Relaxed surfaces of Ni4VTa7O24 (P1)

Miller indices refer to the conventional cell with roughly a = 9.4 Å, b = 4.7 Å, c = 9.1 Å, alpha = 90.0°, beta = 90.0°, gamma = 90.0°. A slab's termination, or an adsorbate's site, needn't be the most stable one. Unless it was free, the lattice is the bulk crystal's, which may come from another functional.

A (100) slab (8 Ni, 48 O, 14 Ta and 2 V atoms), relaxed in r2SCAN+U with the first 41 atoms held:
72
Lattice="4.7146 0 0 0.0105 9.055 0 0 0 33.3279" pbc="T T F"
O 3.78 4.528 11.711
O 3.746 7.46 11.739
O 3.698 1.555 11.803
O 1.371 2.934 12.21
O 1.373 6.081 12.214
O 1.417 9.038 12.295
Ta 2.409 7.497 13.123
Ni 2.317 4.49 13.19
Ta 2.187 1.506 13.268
O 3.262 6.059 14.137
O 3.207 9.031 14.087
O 3.308 2.925 14.172
O 0.921 7.445 14.545
O 0.863 1.602 14.612
O 0.838 4.437 14.631
Ta 0.09 5.977 15.425
Ni 4.672 9.042 15.508
V 4.445 2.968 15.591
O 3.709 1.636 16.433
O 3.764 4.377 16.383
O 3.725 7.417 16.45
O 1.269 2.912 16.878
O 1.341 6.048 16.924
O 1.404 9.027 16.943
Ta 2.399 7.514 17.824
Ta 2.124 1.547 17.888
Ni 2.254 4.467 17.858
O 3.188 9.04 18.736
O 3.208 2.901 18.822
O 3.237 6.044 18.816
O 0.831 1.532 19.289
O 0.806 4.462 19.334
O 0.897 7.451 19.255
Ta 0.008 6.011 20.148
Ni 4.613 9.014 20.233
Ta 4.503 2.946 20.327
O 3.71 4.496 21.138
O 3.628 1.523 21.231
O 3.675 7.429 21.167
O 1.301 2.902 21.638
O 1.303 6.049 21.642
O 1.813 2.913 7.382
O 1.806 6.114 7.394
O 1.594 9.048 7.465
Ni 2.373 4.51 8.433
Ta 2.194 1.523 8.471
Ta 2.223 7.518 8.456
O 3.441 -0.001 9.139
O 3.444 6.139 9.333
O 3.412 2.907 9.352
O 0.954 1.555 9.88
O 0.928 4.492 9.929
O 0.994 7.49 9.873
Ta 0.012 5.968 10.757
Ni 4.658 9.036 10.771
Ta 4.592 2.943 10.866
O 1.335 9.03 21.729
Ta 2.271 7.514 22.527
Ni 2.216 4.471 22.647
Ta 2.166 1.491 22.696
O 3.239 6.038 23.526
O 3.189 9.012 23.494
O 3.272 2.93 23.575
O 0.993 7.37 24.014
O 0.919 1.585 24.081
O 0.958 4.413 24.25
V 4.404 3.026 24.922
Ta 4.521 6.003 24.877
Ni 4.661 9.022 24.918
O 3.839 4.41 25.845
O 4.091 1.731 25.893
O 4.136 7.393 25.984

A (100) slab (8 Ni, 48 O, 14 Ta and 2 V atoms), relaxed in r2SCAN+U with the first 41 atoms held:
72
Lattice="4.7146 0 0 0.0105 9.055 0 0 0 33.3822" pbc="T T F"
O 3.208 2.901 11.727
O 3.237 6.044 11.721
O 0.831 1.532 12.194
O 0.806 4.462 12.238
O 0.897 7.451 12.16
Ta 0.008 6.011 13.052
Ni 4.613 9.014 13.138
Ta 4.503 2.946 13.232
O 3.71 4.496 14.043
O 3.628 1.523 14.135
O 3.675 7.429 14.072
O 1.301 2.902 14.542
O 1.303 6.049 14.546
O 1.347 9.006 14.627
Ni 2.247 4.458 15.523
Ta 2.339 7.465 15.455
Ta 2.117 1.474 15.601
O 3.137 8.999 16.419
O 3.238 2.893 16.504
O 3.192 6.027 16.47
O 0.792 1.57 16.944
O 0.85 7.413 16.878
O 0.767 4.405 16.964
Ta 0.02 5.945 17.757
Ni 4.602 9.01 17.84
V 4.375 2.936 17.923
O 3.694 4.345 18.715
O 3.639 1.604 18.765
O 3.655 7.385 18.783
O 1.199 2.88 19.21
O 1.271 6.017 19.256
O 1.334 8.995 19.275
Ta 2.053 1.515 20.22
Ni 2.183 4.435 20.19
Ta 2.329 7.482 20.156
O 3.166 6.012 21.148
O 3.118 9.008 21.068
O 3.138 2.869 21.155
O 0.761 1.5 21.622
O 0.827 7.419 21.587
O 0.736 4.43 21.666
O 0.42 7.374 7.397
O 0.377 1.685 7.514
O 0.637 4.343 7.52
Ta 0.049 5.939 8.448
V 0.035 2.963 8.5
Ni 4.559 9.018 8.465
O 3.539 4.438 9.138
O 3.516 1.609 9.331
O 3.55 7.367 9.297
O 1.191 2.922 9.816
O 1.284 6.024 9.844
O 1.325 8.991 9.885
Ni 2.293 4.457 10.729
Ta 2.239 1.495 10.77
Ta 2.339 7.514 10.752
O 3.19 9.015 11.639
Ta 4.636 6.012 22.504
Ta 4.492 2.989 22.616
Ni 4.57 8.985 22.596
O 3.581 4.469 23.438
O 3.517 1.474 23.505
O 3.55 7.404 23.481
O 1.068 2.819 24.031
O 1.092 6.051 24.028
O 1.066 8.962 24.233
Ta 2.282 1.438 24.917
Ni 2.135 4.447 24.939
Ta 2.318 7.434 24.897
O 2.929 8.963 25.903
O 2.687 2.842 25.983
O 2.714 6.044 25.98

A (2-10) slab (16 Ni, 96 O, 28 Ta and 4 V atoms), relaxed in r2SCAN+U with the first 60 atoms held:
144
Lattice="9.055 0 0 -0.021 13.2843 0 0 0 29.015" pbc="T T F"
V 2.979 13.195 12.648
Ta 1.581 3.228 12.729
Ta 2.983 6.635 12.697
Ta 1.514 9.957 12.682
O 2.946 1.908 12.833
O 6.082 1.989 12.849
Ni 4.502 3.296 12.84
O 2.937 4.654 12.839
Ni -0.004 6.641 12.837
O 2.941 8.63 12.848
O 6.088 8.632 12.844
O -0.01 8.718 12.816
Ni 4.498 9.991 12.827
O -0.015 11.251 12.823
O 6.068 11.328 12.83
O 2.934 11.387 12.84
Ni 0.019 0.007 12.862
O 0.005 2.044 12.878
O 0.021 4.574 12.88
O 6.079 4.667 12.861
Ta 7.506 10.006 12.937
Ta 6.009 0.044 13.017
Ta 7.549 3.372 12.964
Ta 6.048 6.659 12.977
O 1.635 0.015 14.142
O 4.469 0.009 14.108
O 4.5 6.645 14.118
O 7.478 0.004 14.225
O 1.571 6.634 14.17
O 7.489 6.651 14.236
O 1.565 9.982 14.787
O 1.672 3.312 14.879
O 7.453 3.332 14.873
O 4.538 9.972 14.907
O 7.47 9.965 14.861
O 4.414 3.314 14.951
V 3.005 3.233 15.994
Ta 2.989 9.956 16.043
Ta 1.519 13.279 16.028
Ta 1.587 6.55 16.074
Ni 4.524 0.029 16.173
O 0.011 1.288 16.169
O 2.96 1.424 16.186
O 6.095 1.365 16.175
Ni 0.024 3.328 16.208
O 2.951 5.23 16.178
O 6.087 5.31 16.194
O 0.011 5.366 16.224
Ni 4.507 6.618 16.186
O 0.026 7.895 16.226
O 2.942 7.976 16.185
O 6.085 7.989 16.207
Ni 0.002 9.962 16.183
O -0.004 12.04 16.161
O 2.947 11.952 16.194
O 6.094 11.953 16.19
Ta 7.532 0.043 16.283
Ta 7.554 6.693 16.31
Ta 6.054 9.981 16.323
Ta 6.015 3.365 16.362
O 1.559 6.735 7.321
O 4.57 3.321 8.188
O 1.594 9.939 8.159
O 7.542 3.31 8.264
O 1.503 3.374 8.296
O 4.382 9.992 8.29
Ta 1.536 6.674 9.034
O 6.14 8.073 9.247
V 2.865 9.874 9.163
O 6.183 11.873 9.194
O 6.105 1.23 9.323
O 9.032 1.165 9.33
O 2.922 1.263 9.289
Ta 3.034 3.408 9.296
O 6.107 5.436 9.327
O 8.961 7.992 9.329
O 2.89 11.922 9.336
O 9.027 11.991 9.269
Ta 6.11 3.36 9.377
O 3.027 5.397 9.392
O 8.979 5.468 9.385
O 2.966 8.069 9.428
Ni 9.04 3.324 9.507
Ni 4.526 6.716 9.579
Ni 0.061 9.983 9.56
Ta 1.554 13.243 9.617
Ni 4.48 13.254 9.575
Ta 7.519 0.002 9.674
Ta 7.558 6.681 9.694
Ta 5.823 9.975 9.668
O 1.553 3.276 10.845
O 4.496 3.304 10.765
O 1.63 10.012 10.785
O 7.443 9.994 10.774
O 7.451 3.325 10.901
O 4.49 10 10.857
O 1.574 6.67 11.488
O 7.495 6.678 11.533
O 1.48 13.269 11.458
O 4.51 13.258 11.544
O 7.481 13.259 11.501
O 4.579 6.685 11.565
O 1.606 3.356 17.489
O 4.509 3.35 17.489
O 1.543 9.934 17.486
O 4.461 9.94 17.459
O 7.464 9.946 17.541
O 7.536 3.334 17.601
O 1.605 0.036 18.162
O 7.524 0.071 18.196
O 4.472 6.644 18.182
O 7.428 6.595 18.248
O 4.562 0.05 18.28
O 1.661 6.592 18.356
Ta 1.603 3.408 19.311
V 3.23 6.698 19.288
Ta 1.5 9.915 19.317
Ni 4.504 9.912 19.437
Ni 0.022 0.008 19.478
Ta 7.539 3.289 19.472
Ni 4.52 3.374 19.5
Ni 9.035 6.635 19.539
O 2.928 8.515 19.632
O 0.076 11.161 19.59
O 6.009 11.242 19.63
O 2.935 2.103 19.738
O 0.047 2.156 19.671
O 6.141 4.628 19.749
O 2.917 4.759 19.692
O 0.084 8.643 19.716
O 6.05 8.619 19.653
O 2.924 11.19 19.72
Ta 5.992 13.194 19.724
Ta 2.913 13.262 19.668
O 6.125 2.068 19.76
O 0.022 4.602 19.761
Ta 6.166 6.691 19.856
Ta 7.527 9.979 19.997
O 1.463 0.014 20.75
O 4.38 6.611 20.668
O 7.578 13.255 20.687
O 4.49 0.016 20.85
O 7.563 6.667 20.956
O 7.524 9.987 21.71

A (210) slab (16 Ni, 96 O, 28 Ta and 4 V atoms), relaxed in r2SCAN+U with the first 60 atoms held:
144
Lattice="9.055 0 0 -0.0429 13.3836 0 0 0 27.7002" pbc="T T F"
V 2.968 6.888 12.095
Ta 1.544 10.153 12.091
Ni 9.051 0.007 12.183
Ta 2.983 0.146 12.177
O 4.532 1.282 12.192
O 7.465 1.329 12.186
O 1.559 1.403 12.202
Ta 7.5 3.252 12.227
Ni 4.492 3.362 12.212
Ta 1.508 3.507 12.178
O 7.446 5.311 12.188
O 1.603 5.394 12.199
O 4.438 5.428 12.193
Ta 5.977 6.519 12.228
Ni -0.013 6.674 12.191
O 4.376 7.931 12.176
O 1.634 8.003 12.175
O 7.415 8.008 12.194
Ta 7.512 9.917 12.235
Ni 4.464 10.042 12.159
O 7.446 11.991 12.193
O 1.528 12.057 12.176
O 4.457 12.109 12.187
Ta 6.005 13.25 12.201
O -0.017 10.001 13.437
O 6.063 3.36 13.549
O 9.034 3.366 13.472
O 2.899 10.042 13.517
O 6.042 10.021 13.53
O 2.928 3.35 13.608
O 2.914 6.703 14.092
O 6.088 0 14.174
O 6.05 6.687 14.173
O 9.028 6.657 14.228
O 2.898 13.379 14.172
O 9.045 0.028 14.26
V 2.973 3.541 15.416
Ta 1.549 6.806 15.412
Ni 4.498 0.016 15.533
Ta 1.514 0.161 15.499
O 1.608 2.047 15.52
O 7.452 1.964 15.509
O 4.443 2.081 15.514
Ta 5.983 3.173 15.549
Ni -0.008 3.327 15.512
O 4.382 4.584 15.497
O 1.64 4.656 15.496
O 7.421 4.662 15.515
Ni 4.47 6.695 15.48
O 7.452 8.645 15.514
O 1.533 8.711 15.497
O 4.463 8.763 15.508
Ta 6.011 9.904 15.522
Ni 9.014 10.044 15.504
Ta 2.946 10.183 15.498
O 4.495 11.319 15.513
O 1.522 11.44 15.523
O 7.427 11.366 15.507
Ta 7.463 13.29 15.548
Ta 7.517 6.571 15.556
O 2.95 6.662 7.648
O 6.043 6.738 7.571
O 9.026 6.749 7.57
O 2.913 13.346 7.552
O 9.009 13.306 7.552
O 6.016 13.37 7.576
O 1.59 2.084 8.641
Ta 1.545 0.052 8.673
O 7.468 2.035 8.681
O 4.493 2.12 8.66
O 4.525 4.574 8.686
O 7.42 4.614 8.658
O 1.552 4.663 8.729
Ta 7.436 6.655 8.704
Ta 1.487 6.783 8.705
O 7.427 8.747 8.709
O 1.663 8.816 8.74
O 4.4 8.828 8.712
O 4.379 11.222 8.71
O 1.66 11.272 8.735
O 7.371 11.269 8.669
Ta 7.439 13.301 8.683
Ni 4.498 6.711 8.829
Ni 4.454 13.362 8.789
Ni 9.034 3.349 8.923
Ni -0.015 10.023 8.912
Ta 6.05 3.27 8.982
Ta 2.972 3.417 8.978
Ta 5.971 9.943 8.998
V 2.959 10.121 9.007
O -0.009 6.711 10.143
O -0.041 13.355 10.118
O 2.91 0.029 10.23
O 6.089 6.699 10.24
O 6.081 13.359 10.237
O 2.908 6.686 10.339
O 2.988 3.345 10.83
O 6.034 3.328 10.831
O 6 10.006 10.839
O 2.99 10.063 10.766
O 9.037 3.371 10.924
O -0.02 10.005 10.897
O 9.03 0.019 16.796
O -0.013 6.653 16.763
O 2.957 6.71 16.842
O 2.988 0 16.896
O 6 6.66 16.864
O 5.974 13.366 16.877
O 2.885 3.367 17.343
O 2.878 10.023 17.446
O 6.077 3.338 17.459
O 9 3.318 17.532
O 6.086 10.029 17.453
O 9.003 10.049 17.569
V 2.973 0.081 18.625
Ta 6.027 6.621 18.725
Ta 2.946 6.762 18.699
Ta 5.943 13.285 18.734
Ni 4.494 3.322 18.842
Ni 9.027 6.688 18.768
Ni -0.029 13.372 18.78
O 1.678 1.237 18.904
O 4.404 1.183 18.946
Ta 1.585 3.378 18.894
Ni 4.477 10.053 18.907
O 7.394 1.237 19.027
Ta 7.508 3.268 19.028
O 1.583 5.416 18.997
O 7.45 5.38 19.004
O 4.476 5.462 19.013
O 4.509 7.915 19.02
O 1.541 7.999 18.999
O 7.413 7.951 19.03
Ta 7.483 9.996 19.02
Ta 1.538 10.139 19.007
O 7.413 12.096 18.982
O 1.648 12.171 18.97
O 4.384 12.171 18.986
O 0.034 3.275 20.085
O 2.957 3.305 20.061
O 6.046 3.333 20.088
O 2.928 10.009 20.141
O -0.023 10.095 20.143
O 6.042 10.081 20.109
